Relaxed surfaces of Sc3Pd2Mg3 (P4/mmm)

Miller indices refer to the conventional cell with roughly a = 3.3 Å, c = 15.0 Å. A slab's termination, or an adsorbate's site, needn't be the most stable one. Unless it was free, the lattice is the bulk crystal's, which may come from another functional.

A (104) slab (15 Mg, 10 Pd and 15 Sc atoms), relaxed in r2SCAN with the first 8 atoms held:
40
Lattice="3.322 0 0 0 19.9212 0 0 0 25.4723" pbc="T T F"
Sc 0 17.879 12.4
Mg 1.661 0.721 12.645
Pd 1.661 15.615 12.602
Mg 0 3.313 12.736
Sc 0 13.274 12.736
Mg 1.661 5.905 12.828
Pd 1.661 10.933 12.87
Sc 0 8.669 13.072
Sc 0 2.044 7.37
Mg 1.661 4.853 7.541
Mg 0 7.598 7.699
Sc 0 17.612 7.749
Mg 1.661 10.293 7.8
Pd 1.661 19.906 7.953
Sc 0 13.173 8.054
Pd 1.661 15.364 8.204
Sc 0 0.092 10.026
Mg 1.661 2.835 10.048
Pd 1.661 17.751 10.086
Mg 0 5.469 10.19
Mg 1.661 8.104 10.31
Sc 0 15.454 10.32
Pd 1.661 13.074 10.36
Sc 0 10.864 10.518
Sc 0 15.683 14.954
Pd 1.661 13.474 15.112
Sc 0 11.093 15.153
Mg 1.661 18.444 15.163
Mg 0 1.157 15.282
Mg 1.661 3.791 15.425
Sc 0 6.534 15.446
Pd 1.661 8.797 15.386
Pd 1.661 11.184 17.268
Sc 0 13.374 17.419
Pd 1.661 6.641 17.519
Sc 0 8.936 17.723
Mg 1.661 16.255 17.673
Mg 0 18.949 17.773
Mg 1.661 1.774 17.931
Sc 0 4.582 18.102

A (110) slab (15 Mg, 10 Pd and 15 Sc atoms), relaxed in r2SCAN:
40
Lattice="4.698 0 0 0 14.8422 0 0 0 24.2959" pbc="T T F"
Sc 0 0 7.441
Mg 0 7.421 7.375
Sc 0 3.201 7.493
Mg 2.349 5.434 7.516
Mg 2.349 9.408 7.516
Sc 0 11.642 7.493
Pd 2.349 1.671 7.707
Pd 2.349 13.171 7.707
Sc 2.349 0 9.803
Pd 0 1.646 9.77
Sc 2.349 3.238 9.81
Mg 0 5.442 9.767
Mg 2.349 7.421 9.82
Mg 0 9.4 9.767
Sc 2.349 11.604 9.81
Pd 0 13.196 9.77
Sc 0 0 12.148
Pd 2.349 1.662 12.148
Sc 0 3.207 12.148
Mg 2.349 5.434 12.148
Mg 0 7.421 12.148
Mg 2.349 9.408 12.148
Sc 0 11.635 12.148
Pd 2.349 13.181 12.148
Sc 2.349 0 14.493
Pd 0 1.646 14.526
Sc 2.349 3.238 14.486
Mg 0 5.442 14.529
Mg 2.349 7.421 14.476
Mg 0 9.4 14.529
Sc 2.349 11.604 14.486
Pd 0 13.196 14.526
Pd 2.349 1.671 16.589
Pd 2.349 13.171 16.589
Sc 0 3.201 16.803
Mg 2.349 5.434 16.78
Mg 2.349 9.408 16.78
Sc 0 11.642 16.803
Sc 0 0 16.855
Mg 0 7.421 16.921

A (001) slab (3 Mg, 2 Pd and 3 Sc atoms), relaxed in r2SCAN with the first 4 atoms held:
8
Lattice="3.322 0 0 0 3.322 0 0 0 27.7499" pbc="T T F"
Sc 0 0 11.664
Pd 1.661 1.661 13.216
Sc 0 0 14.871
Pd 1.661 1.661 16.526
Mg 0 0 7.546
Mg 1.661 1.661 9.484
Sc 0 0 18.086
Mg 1.661 1.661 20.219

A (105) slab (15 Mg, 10 Pd and 15 Sc atoms), relaxed in r2SCAN with the first 13 atoms held:
40
Lattice="3.322 0 0 0 22.275 0 0 0 25.5885" pbc="T T F"
Pd 1.661 14.708 10.897
Sc 0 16.98 10.948
Mg 1.661 19.7 11.498
Mg 0 22.266 11.877
Mg 1.661 2.557 12.256
Sc 0 5.276 12.806
Pd 1.661 7.548 12.856
Sc 0 9.89 12.984
Pd 1.661 12.231 13.111
Sc 0 14.503 13.161
Mg 1.661 17.222 13.712
Mg 0 19.789 14.09
Mg 1.661 0.08 14.469
Mg 0 5.064 7.525
Mg 1.661 7.629 7.73
Sc 0 10.401 8.321
Sc 0 14.797 8.511
Pd 1.661 12.55 8.731
Sc 0 19.243 8.669
Pd 1.661 17.081 8.902
Mg 1.661 21.982 9.188
Mg 0 2.419 9.561
Mg 1.661 5.034 10.06
Sc 0 7.775 10.516
Pd 1.661 9.996 10.584
Sc 0 12.367 10.835
Sc 0 2.809 14.889
Pd 1.661 5.066 15.095
Sc 0 7.401 15.137
Pd 1.661 9.767 15.376
Sc 0 12.008 15.421
Mg 1.661 14.722 16.035
Mg 0 17.384 16.349
Mg 1.661 20.074 16.783
Pd 1.661 2.671 16.956
Pd 1.661 7.212 17.242
Sc 0 0.553 17.263
Sc 0 4.926 17.42
Sc 0 9.376 17.643
Mg 1.661 12.127 18.051

A (105) slab (30 Mg, 20 Pd and 30 Sc atoms), relaxed in r2SCAN with the first 26 atoms held:
80
Lattice="3.322 0 0 0 44.5499 0 0 0 25.9673" pbc="T T F"
Sc 0 16.98 10.948
Sc 0 39.255 10.948
Mg 1.661 19.7 11.498
Mg 1.661 41.975 11.498
Mg 0 22.266 11.877
Mg 0 44.541 11.877
Mg 1.661 2.557 12.256
Mg 1.661 24.832 12.256
Sc 0 5.276 12.806
Sc 0 27.551 12.806
Pd 1.661 7.548 12.856
Pd 1.661 29.823 12.856
Sc 0 9.89 12.984
Sc 0 32.165 12.984
Pd 1.661 12.231 13.111
Pd 1.661 34.506 13.111
Sc 0 14.503 13.161
Sc 0 36.778 13.161
Mg 1.661 17.222 13.712
Mg 1.661 39.497 13.712
Mg 0 19.789 14.09
Mg 0 42.063 14.09
Mg 1.661 0.08 14.469
Mg 1.661 22.355 14.469
Sc 0 2.799 15.02
Sc 0 25.074 15.02
Mg 0 5.039 7.524
Mg 1.661 7.61 7.734
Mg 1.661 29.916 7.918
Sc 0 10.387 8.331
Sc 0 32.669 8.326
Sc 0 14.805 8.499
Sc 0 37.088 8.499
Pd 1.661 12.545 8.72
Sc 0 19.253 8.671
Pd 1.661 34.825 8.723
Sc 0 41.527 8.663
Pd 1.661 17.094 8.898
Pd 1.661 39.373 8.895
Mg 1.661 21.994 9.187
Mg 1.661 44.261 9.189
Mg 0 2.419 9.567
Mg 0 24.678 9.617
Mg 1.661 27.332 9.938
Mg 1.661 5.033 10.067
Sc 0 7.782 10.516
Sc 0 30.04 10.549
Pd 1.661 10.006 10.6
Pd 1.661 32.289 10.591
Sc 0 12.376 10.829
Pd 1.661 14.721 10.849
Sc 0 34.662 10.83
Pd 1.661 37.003 10.848
Pd 1.661 5.058 15.118
Sc 0 7.403 15.138
Pd 1.661 27.326 15.12
Sc 0 29.667 15.138
Pd 1.661 9.773 15.367
Pd 1.661 32.041 15.377
Sc 0 34.289 15.418
Sc 0 11.997 15.452
Mg 1.661 14.746 15.9
Mg 1.661 36.997 16.029
Mg 0 17.361 16.4
Mg 0 39.651 16.35
Mg 1.661 20.068 16.778
Mg 1.661 42.335 16.781
Pd 1.661 2.686 17.069
Pd 1.661 24.956 17.072
Pd 1.661 7.234 17.247
Pd 1.661 29.504 17.245
Sc 0 0.526 17.297
Sc 0 22.802 17.304
Sc 0 4.974 17.468
Sc 0 27.241 17.468
Sc 0 9.392 17.636
Sc 0 31.66 17.641
Mg 1.661 34.413 18.049
Mg 1.661 12.169 18.234
Mg 0 14.74 18.444

A (112) slab (15 Mg, 10 Pd and 15 Sc atoms), relaxed in r2SCAN:
40
Lattice="4.698 0 0 0 15.5679 0 0 0 27.1344" pbc="T T F"
Mg 0 8.186 7.702
Sc 2.349 10.468 8.231
Pd 0 11.869 8.858
Mg 0 5.422 9.056
Sc 2.349 13.527 9.119
Mg 2.349 7.497 9.545
Pd 0 15.051 9.913
Sc 2.349 0.962 10.166
Sc 0 9.701 10.346
Mg 0 2.928 10.838
Pd 2.349 11.254 10.844
Mg 2.349 4.787 11.147
Sc 0 12.793 11.358
Mg 0 6.783 11.807
Pd 2.349 14.362 11.863
Sc 0 0.265 12.431
Sc 2.349 8.956 12.504
Pd 0 10.465 13.024
Mg 2.349 2.365 13.067
Mg 0 4.24 13.567
Sc 2.349 12.024 13.567
Mg 2.349 6.115 14.067
Pd 0 13.583 14.11
Sc 2.349 15.091 14.631
Sc 0 8.214 14.703
Mg 0 1.696 15.328
Pd 2.349 9.685 15.271
Sc 0 11.255 15.776
Mg 2.349 3.693 15.987
Mg 0 5.551 16.297
Pd 2.349 12.794 16.291
Sc 0 14.346 16.789
Sc 2.349 7.517 16.969
Pd 0 8.996 17.222
Mg 2.349 0.982 17.589
Sc 2.349 10.521 18.015
Mg 0 3.057 18.078
Pd 0 12.178 18.277
Sc 2.349 13.58 18.904
Mg 0 0.293 19.433

A (111) slab (30 Mg, 20 Pd and 30 Sc atoms), relaxed in r2SCAN:
80
Lattice="4.698 0 0 0 30.0538 0 0 0 26.5005" pbc="T T F"
Mg 0 7.402 7.633
Mg 2.349 9.296 7.937
Mg 0 24.422 7.887
Sc 2.349 26.707 8.142
Sc 0 11.397 8.235
Pd 2.349 12.865 8.63
Sc 0 14.579 8.585
Pd 0 28.165 8.591
Sc 2.349 29.836 8.63
Pd 2.349 16.206 9.089
Sc 0 17.738 9.11
Pd 0 1.388 9.2
Sc 2.349 2.884 9.223
Mg 2.349 19.926 9.445
Mg 0 4.943 9.596
Mg 0 21.832 9.601
Mg 2.349 6.798 9.732
Mg 2.349 23.91 9.828
Mg 0 8.864 10.233
Sc 0 26.207 10.336
Sc 2.349 11.05 10.527
Pd 2.349 27.837 10.638
Pd 0 12.646 10.677
Sc 2.349 14.261 10.922
Sc 0 29.412 10.957
Pd 0 15.894 11.123
Pd 2.349 1.019 11.247
Sc 2.349 17.459 11.408
Sc 0 2.518 11.586
Mg 0 19.643 11.711
Mg 2.349 4.612 11.897
Mg 2.349 21.653 11.959
Mg 0 6.501 12.214
Mg 0 23.584 12.179
Mg 2.349 8.478 12.461
Sc 2.349 25.797 12.597
Sc 0 10.765 12.813
Pd 0 27.328 12.91
Pd 2.349 12.312 13.032
Sc 0 13.925 13.25
Sc 2.349 28.952 13.25
Pd 2.349 15.539 13.469
Pd 0 0.522 13.591
Sc 0 17.086 13.688
Sc 2.349 2.053 13.903
Mg 2.349 19.373 14.039
Mg 0 4.266 14.321
Mg 0 21.349 14.287
Mg 2.349 6.198 14.541
Mg 2.349 23.238 14.604
Mg 0 8.207 14.79
Sc 0 25.332 14.915
Sc 2.349 10.391 15.092
Pd 2.349 26.832 15.253
Pd 0 11.957 15.378
Sc 0 28.492 15.544
Sc 2.349 13.59 15.579
Pd 0 15.205 15.824
Pd 2.349 0.014 15.862
Sc 2.349 16.801 15.974
Sc 0 1.643 16.165
Mg 0 18.987 16.267
Mg 2.349 3.941 16.672
Mg 2.349 21.053 16.769
Mg 0 6.018 16.9
Mg 0 22.908 16.905
Mg 2.349 7.925 17.055
Sc 2.349 24.967 17.278
Pd 0 26.462 17.3
Sc 0 10.113 17.39
Pd 2.349 11.645 17.412
Sc 0 13.272 17.915
Pd 2.349 14.986 17.871
Sc 2.349 28.069 17.87
Pd 0 29.739 17.909
Sc 0 16.454 18.265
Sc 2.349 1.144 18.358
Mg 0 3.429 18.613
Mg 2.349 18.555 18.564
Mg 0 20.448 18.867

A (111) slab (15 Mg, 10 Pd and 15 Sc atoms), relaxed in r2SCAN with the first 14 atoms held:
40
Lattice="4.698 0 0 2.349 15.0269 0 0 0 26.1891" pbc="T T F"
Pd 2.349 0.9 11.189
Sc 4.698 2.433 11.431
Mg 2.349 4.628 11.779
Mg 4.698 6.595 12.09
Mg 2.349 8.563 12.402
Sc 4.698 10.758 12.749
Pd 2.349 12.291 12.992
Sc 4.698 13.925 13.25
Pd 4.698 0.533 13.509
Sc 2.349 2.066 13.751
Mg 4.698 4.261 14.099
Mg 2.349 6.228 14.41
Mg 4.698 8.196 14.722
Sc 2.349 10.391 15.069
Mg 4.698 7.429 7.562
Mg 2.349 9.348 7.859
Sc 4.698 11.478 8.175
Pd 2.349 12.948 8.604
Sc 4.698 14.644 8.602
Pd 4.698 1.222 9.109
Sc 2.349 2.763 9.138
Mg 4.698 4.924 9.508
Mg 2.349 6.847 9.656
Mg 4.698 8.935 10.131
Sc 2.349 11.096 10.452
Pd 4.698 12.676 10.648
Sc 2.349 14.287 10.932
Pd 4.698 11.92 15.343
Sc 2.349 13.557 15.565
Pd 2.349 0.113 15.824
Sc 4.698 1.732 16.074
Mg 2.349 3.977 16.533
Mg 4.698 5.979 16.725
Mg 2.349 7.864 16.971
Sc 4.698 10.041 17.346
Pd 2.349 11.583 17.398
Sc 4.698 13.169 17.906
Pd 2.349 14.857 17.895
Sc 2.349 1.267 18.306
Mg 4.698 3.507 18.528

A (323) slab (36 Mg, 24 Pd and 36 Sc atoms), relaxed in r2SCAN with the first 37 atoms held:
96
Lattice="11.9775 0 0 1.8427 15.0973 0 0 0 25.6811" pbc="T T F"
Sc 3.685 4.164 10.939
Mg 5.989 6.433 10.985
Mg 8.292 8.476 11.073
Mg 10.595 10.519 11.161
Sc 12.899 12.788 11.207
Pd 3.225 14.398 11.376
Sc 3.685 1.012 11.526
Pd 5.989 2.723 11.676
Sc 8.292 4.333 11.845
Mg 10.595 6.602 11.891
Mg 12.899 8.645 11.979
Mg 3.225 10.688 12.067
Sc 5.528 12.957 12.113
Pd 7.831 14.567 12.282
Sc 8.292 1.181 12.432
Pd 10.595 2.892 12.582
Sc 0.921 4.502 12.75
Mg 3.225 6.771 12.796
Mg 5.528 8.814 12.885
Mg 7.831 10.857 12.973
Sc 10.135 13.126 13.019
Pd 12.438 14.736 13.188
Sc 0.921 1.349 13.338
Pd 3.225 3.061 13.487
Sc 5.528 4.671 13.656
Mg 7.831 6.94 13.702
Mg 10.135 8.982 13.79
Mg 12.438 11.025 13.879
Sc 2.764 13.294 13.925
Pd 5.067 14.904 14.093
Sc 5.528 1.518 14.243
Pd 7.831 3.229 14.393
Sc 10.135 4.839 14.562
Mg 12.438 7.108 14.608
Mg 2.764 9.151 14.696
Mg 5.067 11.194 14.784
Sc 7.371 13.463 14.83
Mg 1.852 7.614 7.591
Mg 4.152 9.916 7.608
Sc 6.467 12.39 7.721
Sc 9.248 0.508 8.046
Pd 8.954 13.573 8.047
Sc 1.845 3.711 8.245
Mg 4.201 5.911 8.333
Pd 11.678 1.951 8.363
Mg 6.461 7.988 8.352
Mg 8.713 10.15 8.48
Sc 11.189 12.324 8.532
Sc 1.945 0.498 8.791
Pd 13.283 14.063 8.902
Pd 4.079 2.323 9.179
Sc 6.492 3.761 9.159
Mg 8.679 6.154 9.245
Mg 11.054 8.126 9.16
Mg 1.393 10.153 9.334
Sc 3.574 12.462 9.343
Sc 6.319 0.587 9.598
Pd 5.876 13.976 9.702
Sc 10.94 3.982 9.94
Pd 8.653 2.287 9.986
Mg 1.337 6.216 10.147
Mg 3.691 8.311 10.195
Mg 5.973 10.419 10.196
Sc 8.343 12.598 10.352
Pd 10.64 14.295 10.469
Sc 11.102 0.879 10.691
Pd 1.391 2.699 10.733
Pd 9.646 15.023 14.982
Sc 10.1 1.661 15.074
Pd 0.414 3.328 15.3
Sc 2.715 5.023 15.415
Mg 5.046 7.198 15.553
Mg 7.334 9.256 15.554
Pd 0.566 0.218 15.789
Mg 9.69 11.324 15.772
Sc 12.055 13.652 15.809
Pd 5.176 3.652 16.061
Sc 2.877 1.941 16.165
Sc 7.48 5.2 16.416
Mg 9.653 7.516 16.425
Mg 2.352 11.507 16.517
Pd 5.126 0.265 16.57
Mg 12.047 9.468 16.564
Sc 4.606 13.856 16.628
Pd 9.755 3.586 16.868
Sc 7.282 2.088 16.985
Sc 11.843 5.315 17.228
Mg 2.363 7.463 17.297
Pd 9.517 0.6 17.394
Mg 4.577 9.69 17.427
Mg 6.929 11.606 17.37
Sc 9.19 14.028 17.463
Sc 11.941 2.024 17.721
Pd 2.093 4.055 17.722
Sc 4.589 5.195 18.06
Mg 6.763 7.7 18.129

A (223) slab (30 Mg, 20 Pd and 30 Sc atoms), relaxed in r2SCAN with the first 33 atoms held:
80
Lattice="4.698 0 0 2.349 30.5093 0 0 0 27.6924" pbc="T T F"
Mg 2.349 5.593 11.561
Sc 4.698 16.476 11.73
Pd 4.698 26.729 11.75
Mg 4.698 7.531 12.021
Sc 2.349 28.339 12.132
Mg 2.349 18.638 12.243
Sc 2.349 9.693 12.534
Pd 4.698 29.949 12.514
Mg 4.698 20.576 12.703
Sc 4.698 0.95 12.873
Pd 4.698 11.203 12.893
Mg 2.349 22.515 13.164
Sc 2.349 12.813 13.275
Mg 2.349 3.112 13.386
Pd 4.698 14.423 13.657
Sc 4.698 24.677 13.677
Mg 4.698 5.05 13.846
Sc 2.349 15.933 14.015
Pd 2.349 26.186 14.035
Mg 2.349 6.989 14.306
Sc 4.698 27.797 14.418
Mg 4.698 18.095 14.529
Sc 4.698 9.151 14.82
Pd 2.349 29.407 14.8
Mg 2.349 20.034 14.989
Sc 2.349 0.407 15.158
Pd 2.349 10.66 15.178
Mg 4.698 21.972 15.449
Sc 4.698 12.271 15.56
Mg 4.698 2.569 15.672
Pd 2.349 13.881 15.943
Sc 2.349 24.134 15.962
Mg 2.349 4.508 16.132
Mg 4.698 8.567 7.715
Sc 2.349 10.831 8.049
Pd 4.698 12.25 8.567
Sc 2.349 13.923 8.683
Mg 2.349 23.603 8.793
Sc 4.698 25.825 9.18
Pd 4.698 15.471 9.313
Mg 4.698 5.994 9.371
Sc 2.349 17.001 9.486
Mg 2.349 8.051 9.65
Pd 2.349 27.222 9.711
Sc 4.698 28.902 9.841
Mg 4.698 19.143 10.025
Sc 4.698 10.235 10.255
Mg 2.349 21.007 10.414
Pd 2.349 30.443 10.463
Sc 2.349 1.467 10.616
Pd 2.349 11.799 10.61
Mg 4.698 22.987 10.754
Sc 4.698 13.37 10.992
Mg 4.698 3.577 11.203
Pd 2.349 14.973 11.336
Sc 2.349 25.179 11.379
Sc 4.698 15.422 16.278
Pd 4.698 25.616 16.355
Mg 4.698 6.527 16.492
Sc 2.349 27.235 16.698
Mg 2.349 17.552 16.765
Sc 2.349 8.648 17.079
Pd 4.698 28.808 17.081
Pd 4.698 10.183 17.231
Mg 4.698 19.593 17.4
Sc 2.349 30.371 17.435
Mg 2.349 21.492 17.69
Sc 2.349 11.742 17.852
Mg 2.349 2.049 18.042
Pd 4.698 13.432 17.978
Sc 4.698 23.597 18.236
Mg 4.698 4.104 18.321
Pd 2.349 25.131 18.379
Sc 2.349 14.862 18.517
Mg 4.698 16.959 18.999
Sc 4.698 26.683 19.006
Pd 2.349 28.357 19.123
Mg 2.349 18.846 19.447
Sc 4.698 29.773 19.642
Mg 4.698 1.528 19.978

A (106) slab (18 Mg, 12 Pd and 18 Sc atoms), relaxed in r2SCAN with the first 19 atoms held:
48
Lattice="3.322 0 0 0 24.8508 0 0 0 28.1824" pbc="T T F"
Sc 0 1.621 12.208
Mg 1.661 16.103 12.19
Pd 1.661 3.88 12.461
Sc 0 6.2 12.796
Mg 0 18.626 12.796
Pd 1.661 8.521 13.132
Sc 0 10.78 13.384
Mg 1.661 21.148 13.402
Mg 1.661 13.439 14.174
Sc 0 23.807 14.192
Pd 1.661 1.215 14.445
Sc 0 3.536 14.78
Mg 0 15.961 14.78
Pd 1.661 5.856 15.116
Sc 0 8.115 15.368
Mg 1.661 18.483 15.386
Mg 1.661 10.775 16.158
Sc 0 21.143 16.176
Pd 1.661 23.402 16.429
Mg 1.661 4.45 7.571
Sc 0 7.16 8.182
Pd 1.661 9.272 8.786
Sc 0 11.559 8.805
Sc 0 15.891 9.367
Mg 1.661 1.752 9.498
Pd 1.661 13.757 9.481
Mg 1.661 18.587 10.092
Sc 0 4.355 10.196
Pd 1.661 6.588 10.416
Mg 0 21.213 10.766
Sc 0 8.896 10.864
Pd 1.661 11.212 11.122
Mg 1.661 23.837 11.317
Sc 0 13.427 11.525
Sc 0 0.863 16.706
Mg 0 13.325 16.882
Pd 1.661 3.171 17.164
Sc 0 5.372 17.42
Mg 1.661 16 17.478
Mg 1.661 8.012 18.103
Sc 0 18.681 18.241
Pd 1.661 20.854 18.202
Mg 0 10.505 18.694
Pd 1.661 0.494 18.789
Sc 0 23.092 18.807
Sc 0 2.59 19.392
Mg 1.661 5.315 20.222
Mg 0 7.85 20.647

A (323) slab (36 Mg, 24 Pd and 36 Sc atoms), relaxed in r2SCAN with the first 36 atoms held:
96
Lattice="11.9775 0 0 1.8427 15.0973 0 0 0 25.6194" pbc="T T F"
Sc 3.685 12.451 10.754
Pd 5.989 14.061 10.923
Sc 6.449 0.675 11.073
Pd 8.753 2.386 11.223
Sc 11.056 3.996 11.392
Mg 1.382 6.265 11.438
Mg 3.685 8.308 11.526
Mg 5.989 10.351 11.614
Sc 8.292 12.62 11.66
Pd 10.595 14.229 11.829
Sc 11.056 0.843 11.979
Pd 1.382 2.555 12.129
Sc 3.685 4.164 12.298
Mg 5.989 6.433 12.344
Mg 8.292 8.476 12.432
Mg 10.595 10.519 12.52
Sc 12.899 12.788 12.566
Pd 3.225 14.398 12.735
Sc 3.685 1.012 12.885
Pd 5.989 2.723 13.035
Sc 8.292 4.333 13.203
Mg 10.595 6.602 13.249
Mg 12.899 8.645 13.338
Mg 3.225 10.688 13.426
Sc 5.528 12.957 13.472
Pd 7.831 14.567 13.64
Sc 8.292 1.181 13.79
Pd 10.595 2.892 13.94
Sc 0.921 4.502 14.109
Mg 3.225 6.771 14.155
Mg 5.528 8.814 14.243
Mg 7.831 10.857 14.331
Sc 10.135 13.126 14.377
Pd 12.438 14.736 14.546
Sc 0.921 1.349 14.696
Pd 3.225 3.061 14.846
Sc 0.249 0.365 7.608
Pd 2.574 1.628 7.948
Sc 4.666 3.301 7.853
Mg 6.924 5.605 7.996
Mg 9.186 7.633 7.994
Mg 11.54 9.719 8.097
Sc 1.912 12.04 8.144
Sc 4.739 0.133 8.352
Pd 4.099 13.679 8.435
Sc 9.233 3.474 8.684
Pd 6.872 2.004 8.76
Mg 11.454 5.814 8.78
Mg 1.838 7.728 8.773
Mg 4.064 9.853 8.984
Sc 6.398 12.118 8.968
Sc 9.118 0.336 9.219
Pd 8.678 13.715 9.353
Pd 11.416 2.017 9.535
Sc 1.766 3.648 9.498
Mg 4.174 5.969 9.57
Mg 6.489 8.115 9.654
Mg 8.798 10.113 9.763
Sc 11.079 12.331 9.81
Pd 13.292 14.018 9.791
Sc 1.909 0.526 10.26
Pd 4.202 2.276 10.358
Sc 6.45 3.889 10.518
Mg 8.753 6.088 10.574
Mg 11.033 8.157 10.655
Mg 1.375 10.188 10.678
Sc 5.503 4.705 14.962
Mg 7.847 6.894 15.119
Mg 10.122 8.98 15.125
Mg 12.467 11.02 15.188
Sc 2.793 13.269 15.255
Pd 5.143 14.958 15.41
Pd 7.955 3.242 15.617
Sc 5.614 1.605 15.727
Sc 10.216 4.822 15.943
Mg 12.364 7.108 15.935
Mg 2.784 8.953 16.164
Mg 5.044 11.162 16.191
Sc 7.414 13.495 16.229
Pd 9.774 15.031 16.155
Pd 0.508 3.311 16.426
Sc 10.12 1.693 16.552
Sc 2.641 5.081 16.77
Mg 5.202 7.117 16.872
Pd 0.496 0.085 17.004
Mg 7.363 9.388 16.971
Mg 9.719 11.347 16.994
Sc 12.012 13.614 17.044
Pd 4.88 3.807 17.294
Sc 2.718 1.897 17.374
Sc 7.401 4.849 17.583
Mg 9.616 7.357 17.68
Mg 2.325 11.504 17.747
Mg 11.994 9.515 17.783
Pd 4.851 0.35 17.949
Sc 4.566 13.861 17.856

A (103) slab (24 Mg, 16 Pd and 24 Sc atoms), relaxed in r2SCAN with the first 22 atoms held:
64
Lattice="3.322 0 0 0 35.7552 0 0 0 25.9317" pbc="T T F"
Pd 1.661 14.622 11.13
Pd 1.661 32.5 11.13
Sc 0 12.322 11.587
Sc 0 30.2 11.587
Pd 1.661 10.022 12.043
Pd 1.661 27.9 12.043
Sc 0 7.808 12.557
Sc 0 25.686 12.557
Mg 1.661 5.037 12.697
Mg 1.661 22.915 12.697
Mg 0 2.457 12.966
Mg 0 20.335 12.966
Mg 1.661 17.755 13.234
Mg 1.661 35.633 13.234
Sc 0 14.984 13.374
Sc 0 32.862 13.374
Pd 1.661 12.77 13.888
Pd 1.661 30.648 13.888
Sc 0 10.47 14.345
Sc 0 28.348 14.345
Pd 1.661 8.17 14.801
Pd 1.661 26.048 14.801
Mg 1.661 3.391 7.592
Mg 0 6.169 7.575
Mg 1.661 21.066 7.733
Sc 0 0.551 7.819
Sc 0 18.31 7.794
Pd 1.661 16.392 8.693
Pd 1.661 34.334 8.676
Sc 0 14.119 8.796
Sc 0 32.035 8.797
Pd 1.661 11.937 9.535
Pd 1.661 29.85 9.527
Sc 0 9.712 9.681
Sc 0 27.633 9.736
Mg 1.661 24.776 9.819
Mg 1.661 6.943 9.979
Mg 0 4.284 10.175
Mg 0 22.186 10.162
Mg 1.661 1.671 10.356
Mg 1.661 19.522 10.394
Sc 0 16.822 10.725
Sc 0 34.709 10.708
Sc 0 5.97 15.207
Sc 0 23.839 15.224
Mg 1.661 3.27 15.537
Mg 1.661 21.122 15.576
Mg 0 0.607 15.77
Mg 0 18.509 15.757
Mg 1.661 15.849 15.953
Mg 1.661 33.772 16.113
Sc 0 30.914 16.195
Sc 0 13.08 16.25
Pd 1.661 10.855 16.396
Pd 1.661 28.697 16.404
Sc 0 8.673 17.135
Sc 0 26.512 17.135
Pd 1.661 6.401 17.239
Pd 1.661 24.213 17.256
Sc 0 4.483 18.138
Sc 0 22.241 18.113
Mg 1.661 1.726 18.198
Mg 1.661 19.401 18.34
Mg 0 16.623 18.356

A (103) slab (12 Mg, 8 Pd and 12 Sc atoms), relaxed in r2SCAN with the first 11 atoms held:
32
Lattice="3.322 0 0 0 17.8776 0 0 0 25.6633" pbc="T T F"
Pd 1.661 14.622 11.13
Sc 0 12.322 11.587
Pd 1.661 10.022 12.043
Sc 0 7.808 12.557
Mg 1.661 5.037 12.697
Mg 0 2.457 12.966
Mg 1.661 17.755 13.234
Sc 0 14.984 13.374
Pd 1.661 12.77 13.888
Sc 0 10.47 14.345
Pd 1.661 8.17 14.801
Mg 1.661 3.38 7.59
Mg 0 6.162 7.58
Sc 0 0.539 7.816
Pd 1.661 16.447 8.678
Sc 0 14.148 8.802
Pd 1.661 11.951 9.535
Sc 0 9.72 9.683
Mg 1.661 6.954 9.979
Mg 0 4.288 10.174
Mg 1.661 1.671 10.353
Sc 0 16.831 10.709
Sc 0 5.969 15.2
Mg 1.661 3.273 15.536
Mg 0 0.614 15.765
Mg 1.661 15.906 16.113
Sc 0 13.046 16.196
Pd 1.661 10.835 16.403
Sc 0 8.66 17.137
Pd 1.661 6.387 17.233
Sc 0 4.473 18.134
Mg 1.661 1.715 18.195

A (107) slab (18 Mg, 12 Pd and 18 Sc atoms), relaxed in r2SCAN with the first 23 atoms held:
48
Lattice="3.322 0 0 0 27.5866 0 0 0 28.4125" pbc="T T F"
Mg 1.661 0.864 11.81
Sc 0 10.786 11.918
Mg 1.661 20.707 12.026
Pd 1.661 13.076 12.42
Sc 0 3.46 12.79
Sc 0 15.311 12.834
Mg 0 23.179 12.812
Pd 1.661 5.695 13.204
Mg 1.661 25.651 13.598
Sc 0 7.985 13.705
Mg 1.661 17.907 13.813
Pd 1.661 10.276 14.207
Sc 0 0.66 14.577
Sc 0 12.511 14.621
Mg 0 20.379 14.599
Pd 1.661 2.895 14.991
Mg 1.661 22.851 15.385
Sc 0 5.185 15.493
Mg 1.661 15.106 15.601
Pd 1.661 7.476 15.994
Sc 0 9.711 16.408
Mg 0 17.578 16.386
Sc 0 25.446 16.364
Mg 0 4.1 7.545
Mg 1.661 6.604 8.138
Sc 0 9.253 9.15
Mg 0 1.312 9.315
Pd 1.661 11.33 9.89
Mg 1.661 3.768 10.065
Sc 0 13.598 10.077
Sc 0 6.352 10.937
Pd 1.661 15.812 10.852
Sc 0 18 11.026
Mg 0 26.024 11.056
Pd 1.661 8.532 11.359
Pd 1.661 0.046 16.827
Sc 0 2.347 17.225
Mg 1.661 12.252 17.329
Mg 1.661 20.162 17.293
Pd 1.661 4.618 17.821
Sc 0 6.835 18.218
Sc 0 22.803 18.228
Pd 1.661 24.967 18.359
Mg 1.661 9.389 19.086
Sc 0 27.158 19.139
Pd 1.661 1.841 19.28
Sc 0 3.904 20.015
Mg 1.661 6.57 20.826
